Relaxed point defects in BaPbSe2 (C2/c)

Each is one defect in a periodic cell, named by the atoms that it adds and removes. Nearby atoms may have rearranged, and its site needn't be the most stable one. Unless it was free, the lattice is the bulk crystal's, which may come from another functional.

K in place of one Ba atom (Ba11KPb12Se24, charge -1), relaxed in r2SCAN:
48
Lattice="-4.5002 9.2562 -6.3681 -9.2395 4.6281 6.5493 9.1598 9.2562 -0.1208" pbc="T T T"
Se 1.331 12.596 -4.893
Ba 3.512 15.012 -4.862
Se -3.24 7.956 -4.833
Ba -1.075 10.386 -4.802
Pb -1.117 15.256 -4.826
Se 1.076 17.191 -4.76
Pb -5.649 10.64 -4.745
Se -3.489 12.569 -4.683
Se -0.975 5.948 -1.731
Se 3.599 10.572 -1.709
Se -1 15.187 -1.66
Pb 1.161 7.899 -1.595
Se -5.574 10.546 -1.607
Pb -3.443 12.531 -1.627
Pb 5.745 12.521 -1.626
Ba 1.166 12.745 -1.621
Ba -7.996 12.75 -1.563
Se 3.321 15.188 -1.579
Pb 1.14 17.157 -1.638
Ba -3.453 17.344 -1.627
Se -1.256 19.777 -1.557
Ba -3.388 8.091 -1.517
Se -1.255 10.552 -1.517
Se -5.839 15.153 -1.422
Se -3.318 3.329 1.549
Se 1.255 7.974 1.473
K -1.161 5.772 1.613
Ba 3.422 10.393 1.551
Pb -1.173 10.613 1.61
Se -3.326 12.601 1.593
Ba -1.161 15.03 1.624
Pb -5.733 15.241 1.612
Pb -5.707 6.036 1.693
Se -7.915 7.98 1.663
Se -3.586 7.975 1.746
Ba -5.741 10.403 1.681
Se -8.146 12.594 1.729
Se 0.984 12.57 1.658
Se -3.576 17.207 1.677
Pb -10.29 10.612 1.8
Se -5.665 5.935 4.831
Se -1.078 10.556 4.776
Pb 1.099 12.491 4.809
Pb -3.483 7.873 4.856
Ba -3.492 12.752 4.872
Se -1.325 15.176 4.903
Ba -8.094 8.142 4.975
Se -5.9 10.549 4.966

K in place of one Ba atom (Ba11KPb12Se24, charge +1), relaxed in r2SCAN:
48
Lattice="-4.5002 9.2562 -6.3681 -9.2395 4.6281 6.5493 9.1598 9.2562 -0.1208" pbc="T T T"
Se 1.244 12.682 -4.863
Pb -0.955 14.982 -4.899
Se -3.219 7.915 -4.797
Ba -1.089 10.375 -4.801
Ba 3.498 15.036 -4.85
Se 0.976 17.124 -4.777
Pb -5.591 10.515 -4.724
Se -3.52 12.522 -4.697
Pb 1.648 8.203 -2.034
Se -1.029 15.204 -1.75
Se 3.698 10.663 -1.673
Pb -3.415 12.546 -1.657
Pb 1.171 17.142 -1.672
Ba -3.56 17.271 -1.659
Se -5.547 10.512 -1.648
Ba -8.048 12.714 -1.567
Ba 1.175 12.814 -1.59
Se 3.364 15.22 -1.567
Ba -3.318 8.115 -1.461
Se -1.236 10.626 -1.525
Pb 5.788 12.506 -1.502
Se -1.332 19.741 -1.53
Se -5.93 15.15 -1.303
Se -0.298 6.652 -0.654
Se 0.947 7.678 1.127
Ba 3.312 10.284 1.532
Pb -10.416 10.502 1.453
Se -3.41 3.085 1.57
Ba -5.711 10.367 1.604
Pb -1.29 10.663 1.568
Se -3.398 12.685 1.578
Ba -1.159 15.043 1.585
Pb -5.709 15.302 1.581
Se -3.576 17.233 1.599
Pb -5.784 6.056 1.705
Se -7.946 8.008 1.661
Se -8.225 12.464 1.681
Se 0.95 12.535 1.694
Se -3.596 7.929 1.779
K -1.406 5.491 1.974
Se -5.726 5.97 4.838
Pb -3.559 7.929 4.824
Se -1.081 10.546 4.758
Pb 0.982 12.571 4.759
Se -5.769 10.575 4.863
Ba -3.393 12.783 4.864
Se -1.246 15.205 4.88
Ba -8.077 8.237 4.984

K in place of one Ba atom (Ba11KPb12Se24, charge +3), loosely relaxed in r2SCAN:
48
Lattice="-4.5002 9.2562 -6.3681 -9.2395 4.6281 6.5493 9.1598 9.2562 -0.1208" pbc="T T T"
Se 1.409 12.643 -4.914
Ba 3.551 15.066 -4.882
Pb -1.047 15.254 -4.855
Se -3.143 7.997 -4.798
Pb -5.12 10.389 -4.809
Ba -0.959 10.463 -4.797
Se -3.38 12.597 -4.781
Se 1.113 17.202 -4.816
Pb 5.694 12.137 -2.115
Se 3.495 10.351 -1.751
Se -5.511 10.6 -1.787
Pb 1.147 17.218 -1.835
Se -0.966 15.196 -1.747
Ba -3.391 17.361 -1.736
Pb 1.517 8.22 -1.577
Pb -3.296 12.599 -1.637
Ba 1.257 12.823 -1.607
Se 3.314 15.357 -1.615
Ba -3.387 8.219 -1.503
Se -1.166 10.587 -1.545
Se -1.26 19.921 -1.478
Ba -7.936 12.852 -1.404
Se -5.811 15.262 -1.447
Se -4.212 4.282 0.453
Se 1.301 8.012 1.384
Pb -10.213 10.66 1.444
Se -3.28 12.666 1.515
Ba -1.072 15.013 1.509
Pb -5.763 15.199 1.45
Se -7.958 8.148 1.647
Ba 3.493 10.449 1.555
Ba -5.68 10.517 1.604
Pb -1.147 10.624 1.566
Se -3.548 17.181 1.644
K -1.152 5.75 1.705
Se -3.501 8.109 1.742
Se 1.019 12.561 1.693
Pb -5.704 6.42 1.756
Se -8.134 12.605 1.773
Se -2.908 2.926 1.899
Se -5.599 6.033 4.69
Se -1.019 10.54 4.75
Pb 1.007 12.582 4.652
Ba -3.425 12.652 4.824
Pb -3.382 8.046 4.891
Ba -7.981 8.13 4.932
Se -5.935 10.606 4.884
Se -1.283 15.176 4.863

K in place of one Ba atom (Ba11KPb12Se24, charge +2, atomic moments summing to 0.7 μB), loosely relaxed in r2SCAN:
48
Lattice="-4.5002 9.2562 -6.3681 -9.2395 4.6281 6.5493 9.1598 9.2562 -0.1208" pbc="T T T"
Se 1.42 12.646 -4.899
Ba 3.566 15.072 -4.882
Pb -1.045 15.252 -4.86
Se -3.152 8.011 -4.781
Pb -5.163 10.386 -4.807
Ba -0.966 10.463 -4.781
Se -3.384 12.603 -4.776
Se 1.115 17.21 -4.817
Pb 5.718 12.1 -2.148
Se 3.475 10.316 -1.767
Se -0.954 15.196 -1.753
Pb 1.148 17.233 -1.808
Ba -3.387 17.359 -1.752
Se -5.502 10.592 -1.729
Pb 1.503 8.205 -1.593
Pb -3.319 12.593 -1.639
Ba 1.274 12.828 -1.599
Se 3.314 15.36 -1.619
Ba -3.393 8.214 -1.483
Se -1.168 10.597 -1.528
Se -5.812 15.256 -1.464
Se -1.225 19.883 -1.501
Ba -7.949 12.858 -1.404
Se -4.137 4.317 0.385
Se 1.306 8.015 1.379
Pb -10.213 10.634 1.437
Pb -5.742 15.215 1.436
Ba 3.501 10.466 1.539
Se -3.283 12.674 1.524
Ba -1.065 15.031 1.497
Ba -5.693 10.508 1.616
Pb -1.153 10.632 1.573
Se -3.532 17.196 1.56
K -1.173 5.749 1.691
Se -8.046 8.237 1.65
Se 1.033 12.587 1.696
Pb -5.771 6.38 1.769
Se -3.517 8.116 1.759
Se -8.135 12.609 1.781
Se -2.919 2.943 1.916
Pb 1.034 12.588 4.673
Se -5.612 6.027 4.779
Se -1.01 10.544 4.751
Ba -3.416 12.648 4.824
Se -1.218 15.108 4.832
Pb -3.403 8.028 4.879
Ba -7.983 8.117 4.931
Se -5.92 10.596 4.899
